Relaxed structures: TiN(001) on LiNbO3(11−20) (lithium niobate structure)

The metal film is strained to fit the substrate, and the learned potential PET-MAD placed it. DFT then relaxed the substrate's upper half and the film's two nearest planes, with the rest of the film rigid.

The substrate's slab alone (16 Li, 16 Nb and 48 O atoms), relaxed in r2SCAN+rVV10:
80
Lattice="-6.9799 5.4546 0 -8.0101 -5.4546 0 0 0 28.7531" pbc="T T F"
O -12.128 1.416 5.5
O -4.633 1.416 5.5
O -9.131 -0.36 5.59
O -1.636 -0.36 5.59
O -7.332 -2.372 5.725
O -6.816 3.083 5.725
Li -7.872 -4.988 6.167
Li -10.997 0.106 6.216
Li -3.502 0.106 6.216
Li -7.357 0.466 6.167
Nb -5.532 -2.584 6.416
Nb -5.017 2.871 6.416
O -11.084 -1.994 6.51
O -3.589 -1.994 6.51
Nb -9.098 -1.905 6.498
Nb -8.583 3.549 6.498
O -13.32 -0.501 7.259
O -5.825 -0.501 7.259
O -8.891 -3.874 7.388
O -8.376 1.581 7.388
O -5.934 -3.222 8.112
O -8.597 -1.205 8.132
O -5.419 2.232 8.112
O -8.082 4.25 8.132
O -10.86 0.577 8.302
O -3.365 0.577 8.302
Nb -12.874 0.254 8.887
Nb -5.379 0.254 8.887
Nb -9.072 0.672 8.903
Nb -1.577 0.672 8.903
Li -7.661 -2.682 9.07
Li -7.146 2.773 9.07
Li -4.112 -2.791 9.195
Li -3.597 2.664 9.195
O -7.602 -4.854 9.646
O -7.087 0.601 9.646
O -9.742 -3.182 9.889
O -9.227 2.273 9.889
O -12.328 -1.161 9.973
O -4.833 -1.161 9.973
O -9.523 -0.451 10.607
O -2.028 -0.451 10.607
O -12.094 1.546 10.588
O -4.599 1.546 10.588
O -7.318 -2.108 10.934
O -6.803 3.346 10.934
Li -11.361 -0.075 11.334
Li -3.866 -0.075 11.334
Li -14.862 0.057 11.469
Li -7.367 0.057 11.469
Nb -9.32 -2.042 11.612
Nb -8.805 3.413 11.612
Nb -5.61 -2.478 11.676
Nb -5.095 2.976 11.676
O -11.109 -2.153 12.232
O -3.614 -2.153 12.232
O -8.85 -3.921 12.389
O -13.142 -0.487 12.44
O -5.646 -0.487 12.44
O -8.335 1.534 12.389
O -8.651 -1.119 13.12
O -8.136 4.336 13.12
O -6.08 -3.216 13.31
O -5.565 2.238 13.31
O -10.807 0.769 14.044
Nb -8.829 0.846 14.03
O -3.313 0.769 14.044
Nb -1.334 0.846 14.03
Nb -12.757 0.163 14.135
Nb -5.262 0.163 14.135
Li -11.216 -2.595 14.345
Li -10.701 2.86 14.345
Li -7.609 -2.171 14.377
Li -7.094 3.284 14.377
O -7.598 -5.157 14.804
O -7.083 0.298 14.804
O -9.334 -3.063 14.941
O -8.819 2.392 14.941
O -12.337 -1.279 15.057
O -4.842 -1.278 15.057

The strained film alone (36 N and 36 Ti atoms), relaxed in r2SCAN+rVV10:
72
Lattice="-6.9799 5.4546 0 -8.0101 -5.4546 0 0 0 28.7531" pbc="T T F"
N -6.533 -2.896 17.154
N -8.86 -1.078 17.154
N -4.639 -0.472 17.154
N -0.418 0.134 17.154
N -11.187 0.74 17.154
N -6.966 1.346 17.154
N -2.744 1.952 17.154
N -9.292 3.164 17.154
N -5.071 3.771 17.154
Ti -8.644 -3.2 17.304
Ti -4.423 -2.593 17.304
Ti -10.97 -1.381 17.304
Ti -6.749 -0.775 17.304
Ti -2.528 -0.169 17.304
Ti -13.297 0.437 17.304
Ti -9.076 1.043 17.304
Ti -4.855 1.649 17.304
Ti -7.181 3.467 17.304
N -8.644 -3.199 19.285
Ti -6.533 -2.896 19.303
N -4.423 -2.593 19.285
N -10.971 -1.381 19.285
Ti -8.86 -1.078 19.303
N -6.749 -0.775 19.285
Ti -4.639 -0.472 19.303
N -2.528 -0.169 19.285
Ti -0.418 0.134 19.303
N -13.297 0.437 19.285
Ti -11.187 0.74 19.303
N -9.076 1.043 19.285
Ti -6.965 1.346 19.303
N -4.855 1.649 19.285
Ti -2.744 1.952 19.303
Ti -9.292 3.165 19.303
N -7.181 3.468 19.285
Ti -5.071 3.771 19.303
Ti -8.645 -3.2 21.405
N -6.534 -2.897 21.405
Ti -4.423 -2.594 21.405
Ti -10.971 -1.382 21.405
N -8.861 -1.079 21.405
Ti -6.75 -0.776 21.405
N -4.639 -0.473 21.405
Ti -2.529 -0.17 21.405
N -0.418 0.133 21.405
Ti -13.298 0.436 21.405
N -11.187 0.739 21.405
Ti -9.077 1.042 21.405
N -6.966 1.345 21.405
Ti -4.856 1.648 21.405
N -2.745 1.952 21.405
N -9.293 3.164 21.405
Ti -7.182 3.467 21.405
N -5.072 3.77 21.405
N -8.645 -3.2 23.518
Ti -6.534 -2.897 23.518
N -4.423 -2.594 23.518
N -10.971 -1.382 23.518
Ti -8.861 -1.079 23.518
N -6.75 -0.776 23.518
Ti -4.639 -0.473 23.518
N -2.529 -0.17 23.518
Ti -0.418 0.133 23.518
N -13.298 0.436 23.518
Ti -11.187 0.739 23.518
N -9.077 1.042 23.518
Ti -6.966 1.345 23.518
N -4.856 1.648 23.518
Ti -2.745 1.952 23.518
Ti -9.293 3.164 23.518
N -7.182 3.467 23.518
Ti -5.072 3.77 23.518
